Trigonal Hf2CoZnGe2 from first principles

Hf2CoZnGe2 was built from Hf2CoCuGe2 (P3m1; itself a constructed crystal) by replacing Cu by Zn.

We optimised the atoms and lattice with plane-wave r2SCAN in our DFT code, keeping the symmetry. For comparison we relaxed it with PBEsol (our DFT code).

Computing times, on virtual CPUs of a shared AMD EPYC server
Method | k-points | One run
r2SCAN (our DFT code) | 10×10×6 | 72 s on 1 CPU
PBEsol (our DFT code) | 10×10×6 | 54 s on 1 CPU
r2SCAN-L (VASP) | 10×10×6 | not given
r2SCAN+rVV10 (our DFT code) | 10×10×6 | 44 s on 1 CPU
HSE06 (our DFT code) | 8×8×5 | 75 s on 4 CPUs
HISS+SOC (our DFT code) | 8×8×5 | 3.3 min on 16 CPUs
One run is the wall time to compute the 6-atom cell from scratch, at fixed geometry with those k-points, plus any analysis of its bands, orbitals and charges, which differs between methods.

The properties listed below are for a state with no moment on Co. The plasma energy is the unscreened one, from the bands' slopes on the Fermi surface, which was sampled on a fine grid of its own, and not on the k-mesh. It is not the plasmon's energy, which is shifted by transitions between bands. Among metals that have been measured, Drude fits to optical data mostly come within 10% of such values for simple and noble metals. They are up to about 40% lower for transition metals and their compounds, and lower still for strongly correlated ones. The mean over directions is a root mean square. Spin-orbit coupling can matter with Hf: in tests on metals with 5d elements, it lowered the plasma energy by 5% typically and 17% at most. The resistivity is only the part that phonons cause in a perfect, ordered crystal, by the Boltzmann equation with harmonic phonons and no thermal expansion. In tests, half of 74 compounds measured 1.1 to 2 times r2SCAN's value, or 1.2 to 2.1 times PBEsol's, in part from their defects. A quarter measured more, carbides often several times as much, and a few about a third less than was computed. Spin-orbit coupling is left out, and can matter with Hf: in tests with Ta, W, Re, Ir and Pt, leaving it out put the resistivity 4 to 36% low. With a mean free path under about 3 nm a real metal's resistivity begins to saturate. That is left out, and may be why PBEsol puts titanium's and vanadium's about 25% high. Vanadium's is 60% high in r2SCAN, which makes its coupling too strong. The mean over directions is the inverse of the mean conductivity, and is near a polycrystal's value.

The crystal is trigonal (P3m1). Its primitive cell in POSCAR format:
Hf2CoZnGe2
1.0
4.1542 0 0
-2.0771 3.5976 0
0 0 6.3957
Co Zn Ge Hf
1 1 2 2
Direct
0.3333 0.6667 0.1646
0.6667 0.3333 0.6965
0.3333 0.6667 0.7674
0.6667 0.3333 0.2436
0 0 0.999
0 0 0.4761

Method | Formation energy (eV/atom) | Volume per atom (Å³) | Resistivity from phonons at 300 K (mean over directions), in μΩ cm | Drude plasma energy (mean over directions), in eV
r2SCAN | −0.449 | 15.93 | n/a | 2.69
PBEsol | −0.527 | 15.66 | 106.0 | 2.64

It has no band gap in r2SCAN, and the states at the Fermi level are mainly Hf d and Co d. It has none in HSE06 or HISS+SOC either.

At 0 K, r2SCAN finds no imaginary vibration in a supercell of 192 atoms.